Relaxed structures from a DFT study of interstitial H near the interface of SiO2 on the polar faces of 4H-SiC

They can include metastable forms and reference structures, such as a clean host or a free molecule. Learned potentials proposed many of the starting structures, and made any amorphous part.

A periodic cell (C91H9O63Si120, charge +1), relaxed in r2SCAN:
283
Lattice="11.0972 0 0 -0.4268 11.089 0 -0.8096 0.6209 25.9901" pbc="T T T"
C 4.059 4.632 0.499
C 4.929 1.632 0.641
C 3.169 7.622 0.62
C 7.959 1.038 0.728
C 0.97 5.299 0.719
C 6.156 6.86 0.693
C 8.274 9.024 0.694
C 10.849 0.109 0.755
C 1.884 2.379 0.752
C 10.011 3.048 0.777
C 7.031 3.887 0.77
C 9.181 6.064 0.807
C 0.181 8.287 0.794
C 5.301 9.813 0.776
C 2.316 10.557 0.75
Si 3.624 2.896 1.223
Si 2.752 5.85 1.158
Si 6.593 2.172 1.337
Si 5.736 5.127 1.283
Si 7.851 7.319 1.34
Si 4.875 8.082 1.321
Si 1.894 8.815 1.331
Si 7.031 10.318 1.257
Si 1.457 0.658 1.367
Si 0.604 3.576 1.372
Si 8.736 4.314 1.379
Si -0.227 6.583 1.424
Si 9.981 9.497 1.364
Si 4.031 11.04 1.351
Si 9.632 1.362 1.483
C 2.749 5.839 3.121
C 6.592 2.148 3.23
C 3.619 2.895 3.158
C 5.727 5.109 3.19
C 7.874 7.316 3.228
C 4.876 8.069 3.211
C 1.903 8.802 3.225
C 7.032 10.309 3.185
C 4.033 11.033 3.236
C 1.467 0.666 3.253
C 9.6 1.385 3.323
C 0.619 3.606 3.256
C 8.734 4.354 3.256
C -0.223 6.569 3.281
C 9.998 9.518 3.251
Si 6.169 0.426 3.848
Si 3.183 1.176 3.845
Si 5.308 3.384 3.832
Si 2.341 4.122 3.812
Si 7.436 5.592 3.843
Si 4.446 6.338 3.812
Si 1.495 7.069 3.839
Si 6.59 8.569 3.825
Si 0.209 1.893 3.908
Si 8.297 2.63 3.877
Si 10.444 4.841 3.88
Si 9.58 7.801 3.877
Si 3.604 9.304 3.853
Si 0.617 10.023 3.868
Si 8.724 10.748 3.886
C 5.312 3.378 5.743
C 2.345 4.12 5.737
C 7.44 5.594 5.741
C 4.452 6.341 5.724
C 1.492 7.069 5.742
C 6.588 8.564 5.731
C 6.168 0.416 5.751
C 3.183 1.17 5.758
C 0.2 1.896 5.788
C 8.296 2.63 5.766
C 10.443 4.847 5.764
C 9.583 7.805 5.765
C 3.605 9.302 5.756
C 0.619 10.027 5.769
C 8.722 10.753 5.774
Si 1.478 0.666 6.393
Si 9.579 1.394 6.375
Si 6.586 2.137 6.363
Si 3.615 2.887 6.383
Si 0.639 3.626 6.373
Si 8.729 4.362 6.361
Si 5.728 5.112 6.351
Si 2.761 5.842 6.375
Si -0.218 6.577 6.362
Si 7.863 7.327 6.354
Si 4.882 8.064 6.36
Si 1.903 8.794 6.378
Si 10.008 9.529 6.389
Si 7.014 10.275 6.385
Si 4.035 11.023 6.377
C 8.733 4.361 8.245
C 5.724 5.114 8.243
C -0.214 6.582 8.245
C 7.859 7.335 8.237
C 1.475 0.671 8.29
C 9.579 1.394 8.254
C 6.588 2.129 8.265
C 3.624 2.875 8.312
C 0.646 3.628 8.258
C 2.757 5.839 8.28
C 4.882 8.062 8.263
C 1.902 8.794 8.275
C 10.007 9.536 8.281
C 7.012 10.281 8.287
C 4.033 11.017 8.294
Si 10.039 3.11 8.847
Si 6.998 3.872 8.821
Si 9.161 6.12 8.823
Si 7.883 0.917 8.903
Si 4.905 1.635 8.905
Si 1.903 2.399 8.925
Si 4.033 4.613 8.92
Si 1.05 5.348 8.909
Si 6.162 6.835 8.885
Si 3.184 7.565 8.913
Si 0.191 8.3 8.898
Si 8.294 9.047 8.901
Si 5.308 9.776 8.912
Si 2.317 10.517 8.902
Si -0.668 11.266 8.903
C 10.043 3.103 10.714
C 6.991 3.891 10.678
C 9.158 6.135 10.677
C 7.879 0.931 10.823
C 1.887 2.414 10.835
C 4.029 4.622 10.831
C 1.043 5.348 10.825
C 6.159 6.838 10.787
C 3.182 7.573 10.826
C 0.176 8.296 10.793
C 8.282 9.056 10.802
C 5.297 9.786 10.824
C 2.282 10.509 10.794
C -0.678 11.277 10.801
C 4.825 1.663 10.902
Si 8.747 4.381 11.111
Si 1.451 0.68 11.42
Si 5.758 5.113 11.403
Si -0.265 6.567 11.408
Si 7.874 7.309 11.398
Si 1.869 8.783 11.429
Si 10.002 9.546 11.406
Si 9.599 1.432 11.463
Si 6.756 2.253 11.46
Si 3.541 2.948 11.525
Si 0.59 3.632 11.466
Si 2.751 5.855 11.467
Si 4.892 8.054 11.474
Si 7.009 10.285 11.454
Si 3.945 10.887 11.48
H 5.262 1.403 11.892
C 8.733 4.343 12.836
C 1.467 0.679 13.273
C 5.809 5.088 13.278
C -0.294 6.539 13.311
C 7.893 7.276 13.295
C 1.866 8.798 13.303
C 10.008 9.563 13.275
C 7.014 10.283 13.338
C 9.581 1.457 13.443
C 6.622 2.187 13.378
C 0.557 3.631 13.42
C 2.774 5.864 13.374
C 4.911 8.057 13.416
C 4.007 10.976 13.393
C 3.574 2.925 13.473
Si 7.63 5.446 13.813
Si 8.366 2.889 13.91
Si 10.191 4.801 13.868
Si 4.545 6.302 13.942
Si 1.409 7.076 13.918
Si 9.587 7.821 13.866
Si 0.607 10.047 13.903
Si 8.726 10.78 13.948
Si 6.169 0.42 13.978
Si 3.147 1.147 13.974
Si 0.223 1.879 14.011
Si 5.341 3.427 13.976
Si 6.655 8.527 13.982
Si 2.232 4.205 14.066
Si 3.543 9.205 14.053
C 8.713 4.417 15.165
H 1.247 7.153 15.364
O 9.528 7.955 15.494
O 0.66 10.218 15.546
O 6.032 0.461 15.583
O 2.956 1.02 15.601
O 5.511 3.626 15.602
O 4.79 6.162 15.566
O 6.98 8.572 15.61
O 8.724 10.527 15.576
O 0.435 1.668 15.666
O 1.974 4.485 15.676
O 3.315 8.941 15.664
Si 1.528 0.547 16.244
Si 8.479 9.016 16.155
H 8.691 4.454 16.251
Si 5.18 4.912 16.54
H 10.406 1.784 17.123
Si 2.386 5.131 17.12
O 2.436 6.747 17.103
Si 3.071 8.243 17.133
Si 6.212 0.754 17.157
O 7.444 1.785 17.309
O 3.868 4.559 17.411
O 6.269 5.282 17.664
O 8.752 8.969 17.717
O 4.877 1.459 17.757
O 4.538 8.175 17.789
O 6.072 10.401 17.849
O 1.224 11.508 17.839
O 10.004 1.527 17.964
O 2.082 9.109 18.074
O 1.489 4.578 18.342
Si 8.594 2.156 18.391
O 8.714 3.779 18.51
Si 5.574 9.068 18.639
O 8.945 6.485 18.696
Si 8.387 7.989 18.952
O 6.774 8.068 19.046
Si 1.47 10.326 18.957
Si 4.549 2.217 19.16
O 2.986 2.602 19.284
Si 5.881 5.041 19.267
O 5.485 3.486 19.418
Si 8.702 5.08 19.483
O 0.051 10.019 19.649
Si 1.874 3.699 19.669
H 4.828 5.938 19.733
O 8.138 1.454 19.776
O 4.845 9.562 19.976
O 7.229 5.235 20.141
O 0.521 2.989 20.206
O 2.497 10.668 20.181
O 4.961 1.165 20.304
O 9.041 8.588 20.286
O 9.805 4.871 20.636
Si 4.051 10.765 20.681
Si 10.082 9.698 20.823
O 2.428 4.652 20.885
Si 8.655 1.171 21.278
Si -0.524 3.604 21.299
O 9.243 10.994 21.307
O 9.504 2.483 21.725
O 1.048 6.706 21.751
O -0.232 9.037 22.078
O 7.34 0.931 22.212
Si 1.643 5.255 22.179
O 4.516 10.659 22.229
O 0.4 4.225 22.5
Si 0.191 7.645 22.755
Si 5.617 11.519 23.07
O 9.961 6.802 23.198
O 2.525 5.518 23.511
O 5.215 1.567 23.833
O 1.137 7.92 24.048
O 8.829 4.463 24.095
O 4.104 3.7 24.218
O 9.765 2.033 24.311
O 5.081 5.987 24.308
O 3.935 8.179 24.263
O 6.678 8.243 24.273
O 2.39 10.117 24.33
O 8.707 10.374 24.326
O 6.157 10.651 24.31
O -0.003 11.234 24.326
O 2.614 1.586 24.363
Si 9.588 5.879 24.464
Si 3.677 5.177 24.601
Si 4.069 2.205 24.744
Si 5.321 7.511 24.812
Si 2.44 8.56 24.758
Si 7.315 9.668 24.828
Si 1.497 11.318 24.895
Si 9.63 11.625 24.877
Si 8.796 3.122 25.036
O 7.444 2.14 25.321
O -0.096 5.661 25.28
O 8.549 6.767 25.35
H 0.994 3.011 25.646
H 6.252 4.496 25.665
H -0.647 8.861 25.689
H 4.458 10.445 25.673

A periodic cell (C91H9O63Si120, charge +1), relaxed in r2SCAN:
283
Lattice="11.0972 0 0 -0.4268 11.089 0 -0.8096 0.6209 25.9901" pbc="T T T"
C 4.058 4.626 0.497
C 4.927 1.625 0.635
C 3.168 7.616 0.615
C 10.846 0.102 0.749
C 7.956 1.031 0.722
C 1.882 2.373 0.745
C 0.968 5.293 0.713
C 6.155 6.854 0.689
C 8.272 9.017 0.69
C 2.314 10.55 0.743
C 10.008 3.041 0.772
C 7.028 3.88 0.765
C 9.179 6.057 0.803
C 0.179 8.28 0.79
C 5.3 9.805 0.771
Si 3.623 2.89 1.215
Si 2.751 5.845 1.152
Si 6.591 2.164 1.33
Si 5.735 5.122 1.279
Si 7.849 7.312 1.338
Si 4.874 8.075 1.318
Si 1.893 8.808 1.324
Si 7.03 10.311 1.253
Si 4.03 11.032 1.343
Si 1.455 0.65 1.358
Si 0.6 3.57 1.363
Si 8.733 4.307 1.373
Si -0.229 6.577 1.418
Si 9.978 9.489 1.359
Si 9.628 1.354 1.476
C 2.747 5.835 3.114
C 1.464 0.657 3.245
C 6.591 2.141 3.223
C 3.616 2.889 3.15
C 0.614 3.6 3.248
C 5.725 5.103 3.185
C 7.871 7.309 3.226
C 4.874 8.062 3.208
C 1.902 8.794 3.219
C 9.994 9.51 3.246
C 7.029 10.301 3.181
C 4.032 11.025 3.228
C 9.595 1.377 3.317
C 8.729 4.346 3.251
C -0.225 6.563 3.277
Si 6.168 0.419 3.845
Si 3.182 1.167 3.83
Si 5.309 3.378 3.821
Si 2.337 4.118 3.797
Si 7.433 5.585 3.842
Si 4.445 6.332 3.81
Si 1.493 7.061 3.836
Si 6.588 8.561 3.824
Si 3.603 9.296 3.85
Si 0.203 1.885 3.894
Si 8.293 2.623 3.875
Si 10.437 4.837 3.869
Si 9.577 7.794 3.874
Si 0.613 10.011 3.855
Si 8.721 10.741 3.883
C 6.166 0.409 5.746
C 3.181 1.161 5.742
C 5.317 3.374 5.73
C 2.339 4.117 5.718
C 7.437 5.587 5.742
C 4.45 6.334 5.724
C 1.49 7.061 5.74
C 6.586 8.556 5.731
C 0.194 1.886 5.777
C 8.292 2.623 5.764
C 10.432 4.846 5.755
C 9.58 7.797 5.763
C 3.604 9.294 5.752
C 0.614 10.007 5.756
C 8.72 10.746 5.771
Si 1.473 0.64 6.344
Si 3.622 2.887 6.336
Si 0.624 3.628 6.332
Si 9.57 1.386 6.375
Si 6.583 2.128 6.371
Si 8.72 4.353 6.367
Si 5.726 5.105 6.354
Si 2.76 5.836 6.373
Si -0.221 6.572 6.363
Si 7.859 7.319 6.357
Si 4.882 8.058 6.364
Si 1.907 8.784 6.378
Si 10.002 9.519 6.388
Si 7.011 10.269 6.388
Si 4.037 11.015 6.378
C 0.63 3.621 8.233
C 5.721 5.102 8.246
C -0.216 6.571 8.247
C 7.858 7.325 8.238
C 1.466 0.626 8.263
C 9.571 1.387 8.257
C 6.574 2.124 8.263
C 3.616 2.874 8.261
C 8.73 4.351 8.252
C 2.755 5.831 8.283
C 4.883 8.057 8.266
C 1.904 8.786 8.275
C 10.006 9.525 8.278
C 7.011 10.275 8.286
C 4.033 11.016 8.284
Si 1.895 2.352 8.625
Si 6.991 3.854 8.846
Si 9.157 6.11 8.833
Si 7.866 0.912 8.92
Si 4.883 1.64 8.947
Si 10.027 3.098 8.86
Si 4.033 4.608 8.923
Si 1.05 5.347 8.916
Si 6.16 6.827 8.893
Si 3.187 7.559 8.92
Si 0.194 8.294 8.903
Si 8.289 9.039 8.905
Si 5.308 9.776 8.924
Si 2.343 10.501 8.911
Si -0.689 11.252 8.904
H 2.093 3.125 10.142
C 10.054 3.1 10.728
C 6.984 3.851 10.701
C 9.159 6.124 10.684
C 7.877 0.925 10.834
C 4.035 4.604 10.843
C 1.044 5.339 10.837
C 6.163 6.833 10.793
C 3.189 7.568 10.829
C 0.191 8.3 10.795
C 8.294 9.05 10.802
C 5.306 9.786 10.831
C 2.326 10.532 10.799
C -0.667 11.283 10.795
C 4.877 1.657 10.886
C 1.917 2.468 11.013
Si 8.727 4.364 11.125
Si 1.466 0.657 11.41
Si 5.775 5.1 11.409
Si -0.266 6.572 11.415
Si 7.879 7.305 11.403
Si 1.893 8.8 11.43
Si 10.01 9.545 11.406
Si 9.582 1.429 11.47
Si 6.613 2.169 11.472
Si 2.761 5.848 11.48
Si 4.899 8.063 11.478
Si 7.018 10.282 11.454
Si 4.024 10.999 11.496
Si 3.668 2.92 11.612
Si 0.543 3.671 11.564
C 8.742 4.35 12.85
C 1.481 0.702 13.265
C 5.814 5.088 13.29
C -0.289 6.547 13.317
C 7.899 7.282 13.298
C 1.877 8.808 13.302
C 10.015 9.572 13.274
C 7.019 10.287 13.341
C 9.584 1.461 13.447
C 6.622 2.185 13.406
C 2.78 5.867 13.384
C 4.917 8.061 13.419
C 4.019 10.986 13.413
C 3.603 2.934 13.534
C 0.548 3.65 13.477
Si 7.632 5.452 13.82
Si 8.356 2.891 13.909
Si 10.179 4.819 13.905
Si 1.417 7.087 13.92
Si 9.592 7.83 13.867
Si 0.616 10.057 13.896
Si 8.726 10.785 13.95
Si 6.17 0.433 13.987
Si 3.171 1.15 13.994
Si 0.22 1.883 14.024
Si 5.37 3.427 14.019
Si 4.556 6.308 13.95
Si 6.66 8.535 13.984
Si 2.247 4.213 14.094
Si 3.555 9.222 14.052
C 8.702 4.427 15.179
H 1.257 7.163 15.366
O 9.536 7.963 15.496
O 0.665 10.225 15.538
O 6.047 0.438 15.598
O 2.956 1.02 15.617
O 5.549 3.649 15.641
O 4.796 6.175 15.576
O 6.986 8.573 15.614
O 8.732 10.53 15.579
O 0.433 1.665 15.674
O 1.989 4.494 15.7
O 3.32 8.947 15.664
Si 8.483 9.02 16.157
Si 1.528 0.547 16.251
H 8.671 4.468 16.265
Si 5.195 4.938 16.564
H 10.41 1.783 17.134
Si 2.4 5.146 17.14
O 2.438 6.761 17.114
Si 3.08 8.255 17.133
Si 6.224 0.751 17.164
O 7.455 1.785 17.313
O 3.883 4.581 17.434
O 6.276 5.316 17.694
O 8.753 8.968 17.721
O 4.889 1.46 17.762
O 4.548 8.183 17.789
O 1.216 11.511 17.847
O 6.087 10.406 17.874
O 10.013 1.534 17.979
O 2.095 9.121 18.078
Si 8.599 2.16 18.397
O 1.5 4.588 18.359
O 8.714 3.783 18.519
Si 5.579 9.07 18.649
O 8.949 6.487 18.704
Si 8.389 7.99 18.957
Si 1.474 10.332 18.963
O 6.777 8.068 19.061
Si 4.563 2.221 19.163
O 3 2.606 19.289
Si 5.89 5.05 19.291
O 5.5 3.489 19.422
Si 8.708 5.082 19.493
Si 1.887 3.7 19.677
O 0.057 10.016 19.655
O 8.139 1.457 19.782
H 4.835 5.935 19.774
O 4.839 9.558 19.983
O 0.535 2.986 20.214
O 7.241 5.236 20.164
O 2.498 10.679 20.188
O 4.971 1.166 20.309
O 9.044 8.59 20.291
O 9.819 4.872 20.638
Si 4.054 10.768 20.684
Si 10.086 9.699 20.826
O 2.439 4.65 20.898
Si 8.66 1.173 21.281
Si -0.515 3.602 21.301
O 9.249 10.996 21.312
O 9.511 2.485 21.728
O 1.049 6.704 21.752
O -0.232 9.037 22.084
O 7.348 0.931 22.219
Si 1.646 5.255 22.183
O 4.518 10.66 22.233
O 0.405 4.224 22.507
Si 0.188 7.642 22.754
Si 5.621 11.519 23.07
O 9.958 6.798 23.195
O 2.524 5.526 23.517
O 5.22 1.568 23.833
O 8.826 4.457 24.091
O 1.132 7.914 24.05
O 4.093 3.696 24.213
O 9.765 2.026 24.308
O 5.083 5.979 24.308
O 3.934 8.17 24.259
O 6.676 8.238 24.268
O 2.39 10.109 24.324
O 8.706 10.366 24.323
O 6.157 10.648 24.311
O -0.004 11.227 24.322
O 2.614 1.577 24.356
Si 9.585 5.874 24.458
Si 3.676 5.174 24.599
Si 4.067 2.2 24.738
Si 5.32 7.505 24.807
Si 2.439 8.552 24.753
Si 7.314 9.661 24.824
Si 1.496 11.309 24.887
Si 9.629 11.618 24.871
Si 8.794 3.116 25.03
O 7.443 2.132 25.315
O -0.099 5.654 25.276
O 8.547 6.761 25.346
H 0.991 3.005 25.639
H 6.249 4.49 25.661
H -0.649 8.854 25.684
H 4.458 10.435 25.668

A periodic cell (C91H9O63Si120, net moment 1 μB), relaxed in r2SCAN:
283
Lattice="11.0972 0 0 -0.4268 11.089 0 -0.8096 0.6209 25.9901" pbc="T T T"
C 4.058 4.634 0.5
C 4.929 1.633 0.641
C 3.168 7.623 0.621
C 7.958 1.04 0.728
C 0.969 5.299 0.722
C 6.156 6.861 0.693
C 8.274 9.025 0.695
C 10.848 0.109 0.755
C 1.883 2.38 0.752
C 10.011 3.05 0.777
C 7.03 3.888 0.77
C 9.181 6.065 0.808
C 0.18 8.287 0.795
C 5.301 9.814 0.775
C 2.314 10.558 0.75
Si 3.622 2.897 1.227
Si 2.751 5.852 1.165
Si 6.593 2.174 1.34
Si 5.736 5.129 1.288
Si 7.851 7.319 1.345
Si 4.875 8.083 1.325
Si 1.893 8.816 1.335
Si 7.031 10.319 1.262
Si 1.456 0.659 1.371
Si 0.603 3.577 1.377
Si 8.735 4.316 1.383
Si -0.228 6.583 1.429
Si 9.981 9.497 1.37
Si 4.03 11.041 1.354
Si 9.631 1.363 1.486
C 2.748 5.842 3.121
C 6.592 2.15 3.228
C 3.617 2.897 3.155
C 5.726 5.111 3.188
C 7.873 7.317 3.228
C 4.876 8.07 3.209
C 1.902 8.803 3.225
C 7.032 10.31 3.184
C 4.031 11.034 3.234
C 1.465 0.667 3.252
C 9.6 1.386 3.321
C 0.616 3.607 3.256
C 8.733 4.355 3.256
C -0.224 6.57 3.283
C 9.998 9.519 3.252
Si 3.181 1.178 3.849
Si 5.306 3.386 3.835
Si 2.338 4.124 3.817
Si 7.436 5.592 3.85
Si 4.446 6.339 3.819
Si 1.494 7.07 3.847
Si 6.589 8.568 3.829
Si 6.168 0.427 3.853
Si 0.207 1.894 3.915
Si 8.297 2.631 3.882
Si 10.443 4.842 3.887
Si 9.579 7.803 3.884
Si 3.604 9.304 3.857
Si 0.617 10.025 3.874
Si 8.725 10.75 3.89
C 6.167 0.416 5.747
C 5.309 3.382 5.736
C 2.341 4.124 5.731
C 7.44 5.594 5.743
C 4.451 6.342 5.725
C 1.491 7.072 5.744
C 6.587 8.562 5.729
C 3.18 1.174 5.752
C 0.198 1.896 5.791
C 8.297 2.631 5.762
C 10.441 4.848 5.767
C 9.582 7.806 5.768
C 3.604 9.3 5.752
C 0.62 10.028 5.771
C 8.724 10.754 5.772
Si 1.479 0.668 6.402
Si 9.576 1.395 6.386
Si 6.584 2.141 6.364
Si 3.611 2.891 6.385
Si 0.638 3.627 6.381
Si 8.726 4.36 6.372
Si 5.727 5.111 6.36
Si 2.76 5.843 6.381
Si -0.218 6.577 6.371
Si 7.862 7.326 6.362
Si 4.882 8.066 6.37
Si 1.905 8.797 6.388
Si 10.009 9.531 6.398
Si 7.015 10.275 6.384
Si 4.03 11.024 6.377
C 6.585 2.151 8.238
C 5.723 5.116 8.246
C -0.215 6.582 8.249
C 7.861 7.331 8.241
C 1.473 0.672 8.294
C 9.572 1.392 8.26
C 3.613 2.885 8.287
C 0.642 3.629 8.261
C 8.731 4.36 8.251
C 2.757 5.842 8.282
C 4.885 8.067 8.268
C 1.904 8.795 8.281
C 10.012 9.536 8.284
C 7.026 10.267 8.269
C 4.01 11.015 8.265
Si 6.992 3.866 8.84
Si 9.161 6.114 8.833
Si 7.856 0.916 8.918
Si 4.894 1.641 8.94
Si 1.91 2.402 8.928
Si 10.036 3.106 8.855
Si 4.032 4.608 8.921
Si 1.051 5.347 8.914
Si 6.16 6.835 8.893
Si 3.188 7.567 8.92
Si 0.196 8.301 8.906
Si 8.298 9.043 8.905
Si 5.309 9.799 8.923
Si 2.322 10.522 8.917
Si -0.669 11.269 8.912
H 6.146 0.441 9.669
C 10.049 3.098 10.719
C 6.982 3.851 10.695
C 9.159 6.12 10.684
C 7.882 0.926 10.847
C 1.904 2.412 10.837
C 4.034 4.612 10.832
C 1.048 5.345 10.827
C 6.163 6.83 10.794
C 3.189 7.569 10.829
C 0.191 8.297 10.799
C 8.294 9.046 10.805
C 5.305 9.779 10.845
C 2.323 10.525 10.81
C -0.669 11.276 10.807
C 4.872 1.658 10.891
Si 8.73 4.356 11.115
Si 1.47 0.678 11.42
Si 5.768 5.094 11.401
Si -0.261 6.563 11.408
Si 7.879 7.3 11.4
Si 1.893 8.801 11.43
Si 10.012 9.545 11.408
Si 9.593 1.43 11.468
Si 6.605 2.172 11.475
Si 3.591 2.91 11.515
Si 0.601 3.625 11.466
Si 2.76 5.846 11.465
Si 4.896 8.053 11.479
Si 7.022 10.276 11.463
Si 4.012 10.998 11.501
C 8.735 4.34 12.841
C 1.474 0.68 13.279
C 5.811 5.081 13.285
C -0.289 6.536 13.312
C 7.897 7.273 13.3
C 1.875 8.799 13.306
C 10.014 9.561 13.28
C 7.019 10.28 13.349
C 9.583 1.455 13.449
C 6.617 2.179 13.405
C 0.561 3.629 13.423
C 2.779 5.861 13.374
C 4.915 8.054 13.424
C 4.015 10.981 13.419
C 3.578 2.924 13.479
Si 7.633 5.44 13.816
Si 8.354 2.882 13.903
Si 10.192 4.796 13.868
Si 4.549 6.298 13.941
Si 1.417 7.075 13.912
Si 9.593 7.817 13.865
Si 0.615 10.048 13.902
Si 8.728 10.78 13.95
Si 6.165 0.428 13.982
Si 3.16 1.15 13.98
Si 0.224 1.877 14.009
Si 5.343 3.415 13.982
Si 6.659 8.526 13.984
Si 3.552 9.216 14.05
Si 2.242 4.198 14.059
C 8.717 4.411 15.167
H 1.257 7.149 15.359
O 9.536 7.95 15.498
O 0.668 10.216 15.55
O 6.049 0.431 15.598
O 2.956 1.031 15.612
O 5.506 3.625 15.615
O 4.784 6.163 15.572
O 6.985 8.565 15.618
O 8.733 10.523 15.583
O 0.429 1.665 15.672
O 1.986 4.482 15.677
O 3.321 8.942 15.668
Si 1.529 0.549 16.24
Si 8.484 9.012 16.151
H 8.698 4.453 16.253
Si 5.179 4.914 16.541
H 10.396 1.759 17.105
Si 2.391 5.131 17.115
O 2.435 6.748 17.113
Si 3.074 8.244 17.128
Si 6.215 0.747 17.159
O 7.441 1.785 17.321
O 3.872 4.567 17.429
O 6.269 5.284 17.671
O 8.752 8.964 17.719
O 4.878 1.453 17.76
O 4.538 8.175 17.798
O 1.222 11.508 17.841
O 6.076 10.405 17.879
O 10.008 1.53 17.962
O 2.086 9.106 18.08
O 1.49 4.577 18.34
Si 8.597 2.155 18.39
O 8.716 3.777 18.521
Si 5.573 9.065 18.648
O 8.946 6.484 18.705
Si 8.387 7.989 18.951
Si 1.473 10.327 18.952
O 6.774 8.065 19.057
Si 4.551 2.214 19.159
O 2.988 2.599 19.292
Si 5.879 5.039 19.267
O 5.486 3.482 19.425
Si 8.699 5.079 19.489
Si 1.876 3.7 19.664
H 4.828 5.932 19.743
O 0.055 10.019 19.653
O 8.147 1.455 19.78
O 4.843 9.551 19.99
O 7.226 5.232 20.147
O 0.522 2.992 20.207
O 2.497 10.669 20.183
O 4.964 1.161 20.306
O 9.042 8.587 20.288
O 9.801 4.871 20.646
Si 4.051 10.762 20.683
Si 10.085 9.697 20.823
O 2.429 4.652 20.885
Si 8.659 1.17 21.281
Si -0.522 3.604 21.301
O 9.245 10.991 21.313
O 9.511 2.48 21.731
O 1.048 6.704 21.752
O -0.232 9.035 22.08
O 7.342 0.932 22.213
Si 1.645 5.254 22.179
O 4.514 10.662 22.233
O 0.403 4.224 22.502
Si 0.191 7.643 22.757
Si 5.617 11.522 23.072
O 9.962 6.801 23.199
O 2.527 5.519 23.51
O 5.216 1.572 23.832
O 1.139 7.918 24.047
O 8.831 4.462 24.094
O 4.101 3.702 24.218
O 9.765 2.034 24.313
O 5.079 5.989 24.307
O 3.934 8.181 24.264
O 6.675 8.246 24.272
O 2.386 10.116 24.329
O 8.706 10.376 24.327
O 6.158 10.654 24.31
O -0.003 11.236 24.326
O 2.616 1.584 24.361
Si 9.588 5.879 24.467
Si 3.676 5.178 24.605
Si 4.069 2.206 24.747
Si 5.32 7.513 24.815
Si 2.44 8.561 24.763
Si 7.315 9.67 24.832
Si 1.496 11.318 24.898
Si 9.63 11.626 24.881
Si 8.797 3.123 25.04
O 7.444 2.141 25.319
O -0.095 5.665 25.281
O 8.546 6.766 25.349
H 0.99 3.013 25.647
H 6.252 4.498 25.665
H -0.649 8.86 25.69
H 4.458 10.446 25.673
